Relaxed structures from a DFT study of B on C's site next to a vacancy of C in SiC (P63mc)

They can include metastable forms and reference structures, such as a clean host or a free molecule. Learned potentials proposed many of the starting structures, and made any amorphous part.

A periodic cell (BC198Si200, charge +1), relaxed in HSE06:
399
Lattice="15.3638 0 0 -7.6819 13.3055 0 0 0 20.1123" pbc="T T T"
Si 12.289 0.001 -0.002
Si 12.288 5.324 -0.001
Si -4.61 7.983 -0.001
Si 7.683 7.987 -0.001
Si 3.075 10.647 -0.001
Si 9.215 10.645 0.001
B 0.041 0.016 1.867
C 3.094 0.006 1.879
C 6.155 0 1.884
C 9.211 0 1.885
C 12.263 0.003 1.887
C -1.553 2.699 1.885
C 4.603 2.67 1.876
C 7.678 2.665 1.883
C 10.748 2.668 1.884
C -3.078 5.331 1.886
C -0.001 5.303 1.88
C 3.073 5.304 1.877
C 6.145 5.323 1.884
C 9.216 5.325 1.885
C -4.604 7.977 1.885
C -1.535 7.977 1.885
C 1.537 7.979 1.884
C 4.606 7.975 1.884
C 7.682 7.985 1.886
C -6.125 10.621 1.887
C -3.071 10.643 1.885
C 0.002 10.642 1.885
C 3.071 10.643 1.885
C 6.141 10.637 1.885
Si 3.158 1.727 2.546
Si 6.159 1.765 2.519
Si 9.215 1.771 2.516
Si 12.269 1.767 2.523
Si 4.621 4.442 2.519
Si 7.683 4.439 2.515
Si 10.749 4.44 2.517
Si -1.558 4.452 2.525
Si 1.54 4.485 2.537
Si -3.077 7.098 2.517
Si 0.004 7.103 2.52
Si 3.07 7.102 2.52
Si 6.149 7.1 2.515
Si 9.218 7.099 2.515
Si -4.605 9.745 2.516
Si -1.531 9.757 2.517
Si 1.538 9.758 2.516
Si 4.608 9.756 2.515
Si 7.686 9.763 2.516
Si -6.115 12.389 2.538
Si -3.048 12.415 2.52
Si 0.005 12.416 2.516
Si 3.062 12.419 2.515
Si 6.12 12.422 2.532
Si -0.142 1.732 2.589
C -0.01 1.799 4.436
C 3.061 1.777 4.401
C 6.142 1.774 4.406
C 9.215 1.774 4.406
C 12.288 1.775 4.412
C -1.543 4.441 4.41
C 1.536 4.428 4.402
C 4.61 4.436 4.404
C 7.681 4.436 4.406
C 10.752 4.436 4.407
C -3.074 7.097 4.408
C 0.001 7.094 4.406
C 3.071 7.093 4.406
C 6.145 7.097 4.406
C 9.218 7.097 4.407
C -4.606 9.754 4.408
C -1.535 9.756 4.406
C 1.536 9.755 4.406
C 4.607 9.755 4.407
C 7.682 9.76 4.41
C -6.128 12.406 4.433
C -3.069 12.419 4.407
C -0.001 12.418 4.407
C 3.068 12.418 4.408
C 6.13 12.413 4.429
Si 9.217 -0.001 5.031
Si 1.53 2.664 5.045
Si 4.616 2.669 5.033
Si 7.683 2.663 5.03
Si 10.749 2.663 5.032
Si -0.012 5.326 5.033
Si 3.082 5.326 5.033
Si 6.15 5.327 5.031
Si 9.217 5.325 5.03
Si 12.282 5.328 5.034
Si -4.611 7.983 5.031
Si -1.539 7.984 5.03
Si 1.536 7.985 5.032
Si 4.611 7.985 5.03
Si 7.682 7.987 5.029
Si -6.142 10.636 5.039
Si -3.073 10.64 5.03
Si 0.001 10.644 5.03
Si 3.072 10.644 5.03
Si 6.142 10.642 5.035
Si -4.609 13.288 5.041
Si -1.534 13.304 5.034
Si 4.603 13.302 5.04
Si 7.683 13.289 5.025
Si 13.807 2.676 5.05
C -0.001 0.002 6.913
C 3.076 0.004 6.919
C 6.146 0.001 6.916
C 9.217 0.001 6.915
C 12.286 0.002 6.922
C 1.537 2.662 6.917
C 4.606 2.661 6.912
C 7.68 2.661 6.914
C 10.751 2.662 6.916
C 13.821 2.664 6.925
C 0.001 5.32 6.913
C 3.071 5.32 6.912
C 6.144 5.322 6.913
C 9.216 5.323 6.915
C 12.288 5.323 6.917
C -4.61 7.983 6.916
C -1.536 7.983 6.914
C 1.536 7.983 6.914
C 4.608 7.982 6.914
C 7.681 7.983 6.915
C -3.072 10.645 6.914
C 0 10.644 6.914
C 3.072 10.644 6.914
C 6.144 10.641 6.919
C 9.218 10.64 6.922
Si 1.535 0.884 7.547
Si 4.612 0.887 7.548
Si 7.682 0.887 7.545
Si 10.752 0.888 7.548
Si 13.825 0.885 7.546
Si -0.003 3.549 7.549
Si 3.073 3.549 7.548
Si 6.146 3.549 7.544
Si 9.216 3.55 7.545
Si -1.539 6.21 7.545
Si 1.536 6.211 7.544
Si 4.61 6.211 7.544
Si 7.681 6.21 7.545
Si 10.752 6.21 7.546
Si -3.074 8.87 7.544
Si -0.001 8.871 7.544
Si 3.073 8.871 7.544
Si 6.145 8.869 7.546
Si 9.217 8.868 7.548
Si -4.609 11.529 7.546
Si -1.536 11.531 7.545
Si 1.536 11.532 7.544
Si 4.608 11.531 7.546
Si 7.681 11.529 7.545
Si 12.284 3.551 7.551
C 1.536 0.887 9.435
C 4.61 0.888 9.436
C 7.681 0.888 9.435
C 10.753 0.888 9.437
C 13.827 0.887 9.436
C 0 3.548 9.436
C 3.073 3.548 9.435
C 6.144 3.548 9.434
C 9.216 3.549 9.435
C 12.288 3.549 9.438
C -1.537 6.209 9.434
C 1.536 6.209 9.434
C 4.608 6.209 9.433
C 7.681 6.209 9.435
C 10.753 6.209 9.436
C -3.073 8.87 9.435
C 0 8.87 9.434
C 3.072 8.87 9.434
C 6.145 8.869 9.436
C 9.217 8.869 9.437
C -4.609 11.532 9.435
C -1.536 11.532 9.435
C 1.536 11.532 9.435
C 4.608 11.531 9.436
C 7.681 11.532 9.435
Si 3.073 0 10.056
Si 6.146 0 10.057
Si 9.217 0 10.057
Si 12.289 0 10.056
Si 15.363 -0.001 10.056
Si 1.536 2.661 10.056
Si 4.61 2.661 10.057
Si 7.681 2.661 10.056
Si 10.752 2.661 10.058
Si 13.825 2.661 10.056
Si -3.075 5.323 10.057
Si -0.001 5.323 10.056
Si 3.073 5.323 10.056
Si 6.145 5.323 10.056
Si 9.217 5.323 10.057
Si -4.61 7.983 10.057
Si -1.537 7.984 10.056
Si 1.536 7.984 10.056
Si 4.608 7.983 10.056
Si 7.681 7.983 10.057
Si -6.146 10.644 10.055
Si -3.072 10.644 10.056
Si 0 10.645 10.056
Si 3.072 10.644 10.056
Si 6.144 10.644 10.056
C 0 0 11.94
C 3.073 0 11.941
C 6.146 0 11.942
C 9.217 0 11.942
C 12.29 0 11.941
C -1.537 2.662 11.941
C 1.536 2.662 11.941
C 4.609 2.662 11.942
C 7.681 2.662 11.942
C 10.753 2.662 11.943
C -3.073 5.323 11.942
C 0 5.323 11.941
C 3.073 5.323 11.941
C 6.145 5.322 11.941
C 9.218 5.323 11.942
C -4.609 7.983 11.942
C -1.537 7.983 11.942
C 1.536 7.983 11.942
C 4.608 7.983 11.941
C 7.681 7.983 11.942
C -6.145 10.644 11.941
C -3.072 10.644 11.941
C 0 10.644 11.942
C 3.072 10.644 11.941
C 6.145 10.644 11.941
Si -0.001 1.774 12.566
Si 3.073 1.774 12.567
Si 6.146 1.774 12.569
Si 9.218 1.774 12.57
Si 12.29 1.774 12.568
Si -1.537 4.437 12.568
Si 1.536 4.437 12.566
Si 4.61 4.436 12.568
Si 7.682 4.436 12.57
Si 10.754 4.436 12.57
Si -3.073 7.097 12.57
Si 0 7.097 12.569
Si 3.073 7.097 12.569
Si 6.145 7.097 12.569
Si 9.218 7.097 12.57
Si -4.609 9.757 12.568
Si -1.536 9.757 12.569
Si 1.536 9.758 12.569
Si 4.608 9.757 12.568
Si 7.682 9.757 12.568
Si -6.146 12.418 12.567
Si -3.072 12.417 12.568
Si 0 12.418 12.57
Si 3.071 12.418 12.568
Si 6.145 12.418 12.567
C 0 1.775 14.459
C 3.074 1.774 14.46
C 6.146 1.774 14.462
C 9.218 1.774 14.462
C 12.291 1.775 14.461
C -1.537 4.437 14.46
C 1.536 4.438 14.46
C 4.609 4.436 14.462
C 7.682 4.436 14.462
C 10.755 4.436 14.462
C -3.073 7.097 14.462
C 0 7.097 14.463
C 3.073 7.097 14.462
C 6.145 7.097 14.462
C 9.218 7.097 14.462
C -4.607 9.757 14.459
C -1.536 9.757 14.462
C 1.536 9.757 14.462
C 4.608 9.757 14.459
C 7.682 9.757 14.46
C -6.145 12.418 14.458
C -3.071 12.417 14.459
C 0 12.418 14.462
C 3.071 12.418 14.459
C 6.145 12.418 14.459
Si 6.147 -0.001 15.08
Si 9.218 0 15.081
Si -1.538 2.664 15.074
Si 1.536 2.663 15.067
Si 4.611 2.661 15.076
Si 7.683 2.662 15.081
Si 10.754 2.662 15.081
Si -3.074 5.324 15.081
Si -0.001 5.324 15.077
Si 3.074 5.324 15.076
Si 6.147 5.324 15.081
Si 9.218 5.323 15.082
Si -4.609 7.984 15.081
Si -1.537 7.984 15.082
Si 1.536 7.985 15.081
Si 4.61 7.985 15.081
Si 7.682 7.984 15.081
Si -6.144 10.642 15.077
Si -3.072 10.643 15.081
Si 0 10.644 15.082
Si 3.073 10.644 15.081
Si 6.144 10.643 15.077
Si -7.683 13.304 15.074
Si -4.607 13.302 15.073
Si 4.607 13.304 15.077
C 0 0 16.963
C 6.147 -0.001 16.967
C 9.218 0 16.968
C -1.537 2.665 16.963
C 1.537 2.665 16.962
C 4.611 2.661 16.969
C 7.683 2.661 16.969
C 10.755 2.662 16.969
C -3.073 5.323 16.969
C 0 5.323 16.972
C 3.074 5.324 16.969
C 6.146 5.323 16.969
C 9.218 5.323 16.969
C -4.608 7.983 16.969
C -1.536 7.983 16.97
C 1.537 7.984 16.969
C 4.609 7.984 16.969
C 7.682 7.984 16.968
C -6.142 10.642 16.96
C -3.072 10.644 16.969
C 0.001 10.644 16.969
C 3.073 10.644 16.968
C 6.142 10.643 16.96
C -4.604 13.303 16.962
C 4.605 13.304 16.96
Si 1.542 0.883 17.562
Si 4.614 0.884 17.591
Si 7.684 0.887 17.595
Si 10.754 0.887 17.595
Si 13.818 0.888 17.581
Si -0.005 3.549 17.574
Si 9.219 3.55 17.596
Si 3.08 3.552 17.571
Si 6.15 3.551 17.593
Si 12.288 3.55 17.595
Si -1.54 6.211 17.596
Si 1.537 6.213 17.593
Si 4.613 6.213 17.594
Si 7.683 6.212 17.596
Si 10.754 6.211 17.596
Si -3.073 8.87 17.596
Si 0 8.871 17.596
Si 3.074 8.872 17.596
Si 6.146 8.872 17.596
Si 9.219 8.87 17.596
Si -4.609 11.527 17.593
Si -1.535 11.53 17.596
Si 1.537 11.532 17.597
Si 4.61 11.532 17.595
Si 7.682 11.521 17.583
C 1.553 0.887 19.468
C 4.614 0.886 19.486
C 7.683 0.888 19.488
C 10.752 0.888 19.488
C 13.813 0.894 19.46
C -0.001 3.546 19.505
C 6.146 3.55 19.489
C 3.082 3.553 19.495
C 9.218 3.55 19.489
C 12.293 3.551 19.49
C -1.535 6.207 19.491
C 1.536 6.209 19.489
C 4.609 6.209 19.489
C 7.682 6.211 19.49
C 10.755 6.209 19.489
C -3.072 8.869 19.49
C 0 8.87 19.49
C 3.073 8.87 19.49
C 6.145 8.871 19.489
C 9.22 8.87 19.489
C -4.609 11.532 19.489
C -1.535 11.531 19.489
C 1.537 11.532 19.49
C 4.61 11.533 19.489
C 7.685 11.519 19.46
Si 1.545 2.655 19.935
Si 9.219 0 20.11
Si 13.814 2.647 20.107
Si 4.624 2.653 20.099
Si 7.685 2.661 20.107
Si 10.753 2.66 20.108
Si 0 5.332 20.106
Si 3.074 5.336 20.102
Si 6.148 5.325 20.109
Si 9.218 5.324 20.11
Si -1.536 7.985 20.109
Si 1.537 7.989 20.109
Si 4.611 7.987 20.109
Si -3.071 10.644 20.109
Si 0.002 10.645 20.11
Si 6.15 10.649 20.11
Si -4.598 13.3 20.103
Si -1.529 13.302 20.108
Si 7.668 13.299 20.068

A periodic cell (BC198Si200, net moment 1 μB), relaxed in HSE06:
399
Lattice="15.3638 0 0 -7.6819 13.3055 0 0 0 20.1123" pbc="T T T"
Si 3.073 0.001 -0.001
Si 6.147 0.001 -0.001
Si 9.219 0.001 0.003
Si 1.535 2.652 0.001
Si 4.607 2.661 -0.001
Si 7.681 2.661 -0.002
Si 10.76 2.654 -0.001
Si 13.828 2.653 0.002
Si -3.069 5.317 -0.002
Si 0.002 5.317 0
Si 3.075 5.324 0
Si -1.53 7.981 -0.001
Si 1.541 7.983 0.001
Si 4.617 7.992 -0.001
Si 0.01 10.645 0
Si 3.088 10.641 0.012
Si 4.627 13.303 0.012
C 6.144 0.003 1.885
C 9.191 0.01 1.889
C 12.228 0.004 1.897
C 1.531 2.661 1.888
C 4.602 2.665 1.886
C 7.672 2.669 1.885
C 10.743 2.664 1.887
C 13.806 2.677 1.889
C -3.075 5.325 1.885
C -0.001 5.323 1.886
C 3.079 5.342 1.887
C 6.14 5.334 1.883
C 9.215 5.323 1.881
C -4.599 7.972 1.879
C -1.532 7.982 1.885
C 1.539 7.99 1.888
C 4.636 8.049 1.89
C 7.681 7.971 1.863
C -6.107 10.623 1.861
C -3.066 10.642 1.883
C -0.002 10.648 1.887
C 3.053 10.665 1.894
B 7.634 13.213 1.882
C -4.588 13.301 1.884
Si 7.716 9.75 2.42
Si -0.032 1.762 2.527
Si 3.063 1.768 2.513
Si 6.137 1.777 2.513
Si 9.205 1.782 2.517
Si 12.281 1.786 2.525
Si -1.542 4.437 2.514
Si 1.535 4.436 2.514
Si 4.606 4.439 2.513
Si 7.676 4.442 2.513
Si 10.753 4.439 2.514
Si -3.068 7.091 2.513
Si 0.002 7.094 2.515
Si 3.08 7.122 2.519
Si 6.144 7.107 2.512
Si 9.229 7.095 2.51
Si -4.594 9.738 2.51
Si -1.536 9.755 2.515
Si 1.525 9.758 2.523
Si -6.122 12.398 2.523
Si -3.069 12.421 2.512
Si -0.013 12.424 2.517
Si 3.029 12.436 2.526
Si 4.583 9.832 2.578
Si 6.034 12.434 2.603
C 7.645 9.783 4.34
C -0.01 1.788 4.428
C 3.066 1.774 4.408
C 6.139 1.777 4.406
C 9.209 1.78 4.409
C 12.281 1.78 4.417
C -1.542 4.439 4.408
C 1.533 4.438 4.407
C 4.604 4.438 4.405
C 7.676 4.441 4.404
C 10.748 4.442 4.406
C -3.077 7.098 4.405
C -0.003 7.098 4.407
C 3.069 7.102 4.408
C 6.136 7.102 4.401
C 9.21 7.105 4.399
C -4.616 9.755 4.4
C -1.543 9.757 4.406
C 1.526 9.761 4.412
C 4.586 9.761 4.445
C -6.135 12.413 4.425
C -3.075 12.419 4.406
C -0.01 12.421 4.41
C 3.053 12.425 4.417
C 6.103 12.423 4.467
Si -0.001 0.005 5.02
Si 3.071 0 5.033
Si 6.137 0.003 5.029
Si 9.202 0.007 5.035
Si 1.529 2.663 5.03
Si 4.6 2.662 5.026
Si 7.673 2.666 5.028
Si 10.745 2.668 5.032
Si 13.823 2.666 5.037
Si -0.004 5.322 5.028
Si 3.068 5.324 5.026
Si 6.139 5.325 5.025
Si 9.211 5.328 5.025
Si 12.287 5.324 5.028
Si -1.54 7.984 5.028
Si 1.53 7.986 5.032
Si 4.6 7.981 5.038
Si 7.668 7.996 5.003
Si 10.751 7.985 5.026
Si -3.08 10.646 5.025
Si -0.011 10.648 5.031
Si 3.05 10.655 5.047
Si 6.125 10.652 5.044
Si 9.21 10.651 5.01
Si 12.261 0.013 5.057
C 3.071 0.003 6.918
C 6.139 0.003 6.915
C 9.209 0.005 6.92
C 12.275 0.007 6.934
C 15.359 0.001 6.914
C 1.534 2.664 6.918
C 4.604 2.664 6.914
C 7.675 2.666 6.914
C 10.746 2.666 6.918
C 13.819 2.665 6.922
C -0.004 5.324 6.915
C 3.069 5.325 6.913
C 6.14 5.327 6.911
C 9.213 5.327 6.91
C 12.286 5.324 6.915
C -1.54 7.984 6.914
C 1.532 7.986 6.916
C 4.605 7.984 6.92
C 7.675 7.994 6.895
C 10.75 7.984 6.911
C -3.079 10.645 6.911
C -0.007 10.647 6.917
C 3.063 10.65 6.926
C 6.142 10.643 6.923
C 9.206 10.639 6.902
Si 1.532 0.889 7.542
Si 4.604 0.89 7.545
Si 7.674 0.892 7.546
Si 13.823 0.89 7.546
Si -0.004 3.549 7.545
Si 3.068 3.55 7.543
Si 6.14 3.552 7.542
Si 9.211 3.553 7.543
Si 12.285 3.551 7.547
Si -1.54 6.21 7.543
Si 1.532 6.21 7.543
Si 4.604 6.21 7.545
Si 7.677 6.216 7.533
Si 10.751 6.211 7.541
Si -3.077 8.871 7.54
Si -0.005 8.872 7.544
Si 3.067 8.872 7.547
Si 6.142 8.871 7.545
Si 9.213 8.872 7.536
Si -4.617 11.532 7.535
Si -1.544 11.534 7.543
Si 7.679 11.534 7.542
Si 10.743 0.894 7.554
Si 1.527 11.537 7.55
Si 4.603 11.535 7.55
C 1.534 0.888 9.434
C 4.607 0.889 9.436
C 7.678 0.89 9.437
C 10.748 0.89 9.442
C 13.824 0.888 9.437
C -0.003 3.55 9.436
C 12.287 3.55 9.438
C 3.071 3.55 9.435
C 6.143 3.551 9.433
C 9.214 3.551 9.435
C -1.539 6.21 9.434
C 1.534 6.211 9.435
C 4.606 6.21 9.435
C 7.679 6.213 9.427
C 10.752 6.21 9.432
C -3.075 8.871 9.432
C -0.002 8.872 9.436
C 3.07 8.872 9.437
C 6.144 8.87 9.435
C 9.215 8.87 9.429
C -4.613 11.531 9.429
C -1.539 11.533 9.434
C 1.532 11.534 9.44
C 4.606 11.532 9.439
C 7.68 11.532 9.434
Si -0.002 0.001 10.055
Si 3.07 0 10.052
Si 6.143 0.002 10.056
Si 9.214 0.003 10.061
Si 12.288 0.002 10.058
Si 1.535 2.662 10.055
Si 4.607 2.663 10.056
Si 7.679 2.664 10.056
Si 10.751 2.664 10.059
Si 13.825 2.662 10.056
Si -0.002 5.323 10.056
Si 3.071 5.323 10.056
Si 6.144 5.324 10.053
Si 9.215 5.325 10.053
Si 12.289 5.323 10.055
Si -1.539 7.984 10.055
Si 1.534 7.984 10.057
Si 4.607 7.983 10.056
Si 7.681 7.984 10.054
Si 10.753 7.984 10.052
Si -3.076 10.645 10.052
Si -0.003 10.646 10.058
Si 3.069 10.646 10.058
Si 6.144 10.645 10.055
Si 9.216 10.644 10.052
C 0 0 11.94
C 3.074 -0.001 11.938
C 6.146 0 11.942
C 9.217 0 11.946
C 12.29 0 11.943
C -1.538 2.661 11.942
C 1.537 2.662 11.94
C 4.61 2.662 11.941
C 7.682 2.661 11.942
C 10.754 2.661 11.945
C -3.073 5.322 11.941
C 0 5.323 11.941
C 3.073 5.323 11.941
C 6.146 5.323 11.94
C 9.218 5.322 11.939
C -4.608 7.982 11.937
C -1.536 7.983 11.941
C 1.536 7.984 11.943
C 4.609 7.983 11.942
C 7.683 7.982 11.939
C -6.144 10.643 11.937
C -3.071 10.644 11.938
C 0.001 10.644 11.944
C 3.072 10.645 11.943
C 6.146 10.644 11.941
Si 0.001 1.774 12.567
Si 3.073 1.774 12.568
Si 6.145 1.774 12.57
Si 9.218 1.774 12.573
Si 12.291 1.773 12.572
Si -1.536 4.435 12.569
Si 1.537 4.436 12.569
Si 4.609 4.435 12.569
Si 7.682 4.435 12.569
Si 10.755 4.435 12.57
Si -3.071 7.096 12.568
Si 0.001 7.096 12.571
Si 3.073 7.096 12.57
Si 6.146 7.096 12.568
Si 9.22 7.095 12.567
Si -4.606 9.756 12.564
Si -1.535 9.757 12.569
Si 1.538 9.758 12.574
Si 4.609 9.757 12.569
Si 7.684 9.756 12.566
Si -6.144 12.418 12.565
Si -3.072 12.418 12.567
Si 0 12.418 12.573
Si 3.073 12.418 12.573
Si 6.146 12.418 12.568
C 0.003 1.774 14.457
C 3.075 1.773 14.458
C 6.147 1.773 14.462
C 9.22 1.773 14.464
C 12.293 1.769 14.465
C -1.533 4.435 14.46
C 1.539 4.436 14.46
C 4.611 4.435 14.461
C 7.684 4.434 14.461
C 10.758 4.432 14.461
C -3.068 7.094 14.46
C 0.004 7.096 14.463
C 3.075 7.095 14.462
C 6.148 7.095 14.46
C 9.224 7.093 14.458
C -4.601 9.754 14.454
C -1.53 9.756 14.461
C 1.543 9.758 14.468
C 4.611 9.756 14.46
C 7.687 9.755 14.456
C -6.142 12.417 14.455
C -3.069 12.416 14.458
C 0.003 12.417 14.464
C 3.074 12.416 14.464
C 6.148 12.416 14.458
Si 0.004 0 15.075
Si 6.148 -0.001 15.083
Si -1.533 2.661 15.08
Si 1.539 2.662 15.08
Si 4.61 2.66 15.082
Si 7.683 2.66 15.083
Si 10.758 2.658 15.085
Si -3.069 5.32 15.082
Si 0.003 5.321 15.083
Si 3.075 5.321 15.084
Si 6.147 5.321 15.082
Si 9.222 5.319 15.08
Si -4.603 7.981 15.078
Si -1.532 7.982 15.083
Si 1.54 7.982 15.085
Si 4.611 7.981 15.079
Si 7.688 7.98 15.075
Si -6.136 10.641 15.07
Si -3.067 10.643 15.079
Si 0.005 10.644 15.085
Si 3.08 10.645 15.09
Si 6.149 10.642 15.073
Si -4.605 13.304 15.077
Si 1.539 13.304 15.086
Si 4.612 13.299 15.086
C -6.128 10.637 16.95
C 0.005 0 16.957
C 6.15 -0.001 16.968
C -1.533 2.661 16.962
C 1.54 2.663 16.962
C 4.611 2.66 16.968
C 7.684 2.66 16.969
C 10.76 2.655 16.971
C -3.067 5.319 16.968
C 0.004 5.32 16.97
C 3.077 5.322 16.971
C 6.148 5.321 16.968
C 9.225 5.316 16.966
C -4.6 7.978 16.964
C -1.529 7.981 16.969
C 1.543 7.983 16.972
C 4.613 7.981 16.966
C 7.692 7.976 16.961
C -3.062 10.642 16.964
C 0.01 10.644 16.972
C 3.088 10.645 16.984
C 6.156 10.636 16.958
C -4.602 13.303 16.959
C 1.541 13.303 16.972
C 4.613 13.292 16.975
Si 1.545 0.887 17.588
Si 4.612 0.886 17.597
Si 7.685 0.886 17.598
Si 10.761 0.88 17.603
Si 13.828 0.887 17.589
Si 0.003 3.544 17.598
Si 3.074 3.547 17.599
Si 6.147 3.546 17.598
Si 9.223 3.542 17.597
Si 12.296 3.544 17.598
Si -1.532 6.206 17.598
Si 1.54 6.208 17.6
Si 4.613 6.209 17.599
Si 7.688 6.201 17.59
Si 10.761 6.205 17.594
Si -3.065 8.868 17.595
Si 0.006 8.869 17.599
Si 3.079 8.869 17.601
Si 6.156 8.861 17.577
Si 9.229 8.866 17.587
Si -4.597 11.532 17.588
Si -1.528 11.531 17.597
Si 1.546 11.531 17.603
Si 4.635 11.52 17.613
Si 7.701 11.524 17.561
C 7.728 11.518 19.433
C 1.548 0.889 19.466
C 4.613 0.887 19.488
C 7.684 0.887 19.49
C 10.763 0.873 19.495
C 13.82 0.889 19.464
C 0 3.544 19.49
C 6.145 3.548 19.49
C 9.223 3.54 19.489
C 12.293 3.545 19.489
C 3.072 3.55 19.492
C -1.533 6.207 19.49
C 1.539 6.21 19.492
C 4.613 6.216 19.495
C 7.69 6.195 19.481
C 10.76 6.204 19.486
C 6.163 8.841 19.471
C -3.064 8.868 19.487
C 0.007 8.87 19.492
C 3.081 8.872 19.495
C 9.231 8.863 19.479
C -4.588 11.532 19.478
C -1.524 11.532 19.489
C 1.554 11.531 19.496
C 4.665 11.504 19.549
Si 6.147 5.322 20.109
Si 9.225 5.314 20.106
Si -4.599 7.977 20.105
Si 7.7 7.962 20.089
Si -6.116 10.643 20.09
Si -3.061 10.644 20.108
Si 6.257 10.597 20.067
Si 7.682 13.297 20.077
